Relaxed surfaces of W3Ge4 (I4/mmm)

Miller indices refer to the conventional cell with roughly a = 3.3 Å, c = 19.7 Å. A slab's termination, or an adsorbate's site, needn't be the most stable one. Unless it was free, the lattice is the bulk crystal's, which may come from another functional.

A (001) slab (8 Ge and 6 W atoms), relaxed in r2SCAN with the first 6 atoms held:
14
Lattice="3.282 0 0 0 3.282 0 0 0 32.878" pbc="T T F"
W 0 0 12.784
W 1.641 1.641 14.465
Ge 0 0 15.687
Ge 1.641 1.641 17.191
W 0 0 18.535
Ge 1.641 1.641 19.879
Ge 0 0 7.361
W 1.641 1.641 8.763
Ge 0 0 10.05
Ge 1.641 1.641 11.554
Ge 0 0 21.392
W 1.641 1.641 22.672
W 0 0 24.283
Ge 1.641 1.641 25.504

A (110) slab (20 Ge and 15 W atoms), relaxed in r2SCAN:
35
Lattice="4.6414 0 0 -2.3207 9.8208 0 0 0 24.0228" pbc="T T F"
Ge 2.321 1.308 7.186
Ge 0 2.983 7.174
Ge 2.321 6.838 7.174
Ge 0 8.513 7.186
W 0 0 7.448
W 2.321 4.221 7.599
W 0 5.6 7.599
Ge 0 1.359 9.616
Ge 2.321 8.462 9.616
W 2.321 0 9.68
Ge 2.321 2.751 9.669
Ge 0 7.069 9.669
W 0 4.094 9.756
W 2.321 5.727 9.756
W 0 0 12.011
Ge 2.321 1.332 12.011
Ge 0 2.803 12.011
W 2.321 4.054 12.011
W 0 5.767 12.011
Ge 2.321 7.017 12.011
Ge 0 8.489 12.011
W 2.321 0 14.343
W 0 4.094 14.267
W 2.321 5.727 14.267
Ge 0 1.359 14.407
Ge 2.321 2.751 14.353
Ge 0 7.069 14.353
Ge 2.321 8.462 14.407
W 2.321 4.221 16.424
W 0 5.6 16.424
W 0 0 16.575
Ge 2.321 1.308 16.837
Ge 0 2.983 16.849
Ge 2.321 6.838 16.849
Ge 0 8.513 16.837

A (112) slab (20 Ge and 15 W atoms), relaxed in r2SCAN with the first 13 atoms held:
35
Lattice="4.6414 0 0 0 10.0913 0 0 0 25.6867" pbc="T T F"
W 2.321 2.893 10.874
W 0 4.53 11.26
Ge 2.321 5.719 11.541
Ge 0 7.182 11.887
W 2.321 8.49 12.196
Ge 0 9.798 12.505
Ge 2.321 1.17 12.851
W 0 2.36 13.132
W 2.321 3.996 13.519
Ge 0 5.185 13.8
Ge 2.321 6.648 14.146
W 0 7.957 14.455
Ge 2.321 9.265 14.764
Ge 0 8.746 7.043
W 2.321 9.63 7.805
Ge 0 0.921 7.967
Ge 2.321 2.378 8.182
W 0 3.524 8.842
Ge 0 6.184 9.026
W 2.321 4.882 9.133
Ge 2.321 7.652 9.429
W 0 9.05 9.918
Ge 2.321 0.247 10.236
Ge 0 1.618 10.581
Ge 0 0.522 15.064
W 2.321 1.851 15.326
W 0 3.384 15.738
Ge 2.321 4.745 16.232
Ge 0 6.131 16.52
W 2.321 7.479 16.581
Ge 0 8.648 17.142
W 0 1.367 17.429
Ge 2.321 0.091 17.552
W 2.321 2.718 17.803
Ge 0 3.597 18.686

A (114) slab (20 Ge and 15 W atoms), relaxed in r2SCAN:
35
Lattice="4.6414 0 0 2.3207 10.8624 0 0 0 24.8955" pbc="T T F"
Ge 4.641 3.184 7.113
Ge 2.321 9.101 7.446
W 2.321 3.828 8.17
W 4.641 9.836 8.355
Ge 4.641 0.276 8.791
W 4.641 5.081 8.836
Ge 2.321 6.337 8.96
Ge 2.321 1.528 9.309
Ge 4.641 7.643 9.606
W 4.641 2.733 10.042
W 2.321 8.875 10.34
W 2.321 4.173 10.778
Ge 4.641 10.078 10.893
Ge 4.641 5.375 11.345
Ge 4.641 0.556 11.496
Ge 2.321 6.689 11.837
W 2.321 1.691 12.059
W 4.641 7.888 12.448
W 4.641 3.222 12.836
Ge 2.321 9.086 13.059
Ge 2.321 4.356 13.4
Ge 4.641 10.4 13.55
Ge 4.641 5.697 14.003
W 4.641 0.739 14.117
W 2.321 6.9 14.556
W 2.321 2.179 14.854
Ge 4.641 8.132 15.289
Ge 4.641 3.385 15.587
Ge 2.321 9.438 15.936
Ge 2.321 4.636 16.105
W 4.641 10.694 16.06
W 4.641 5.939 16.541
W 4.641 1.084 16.726
Ge 2.321 6.674 17.449
Ge 2.321 1.728 17.783
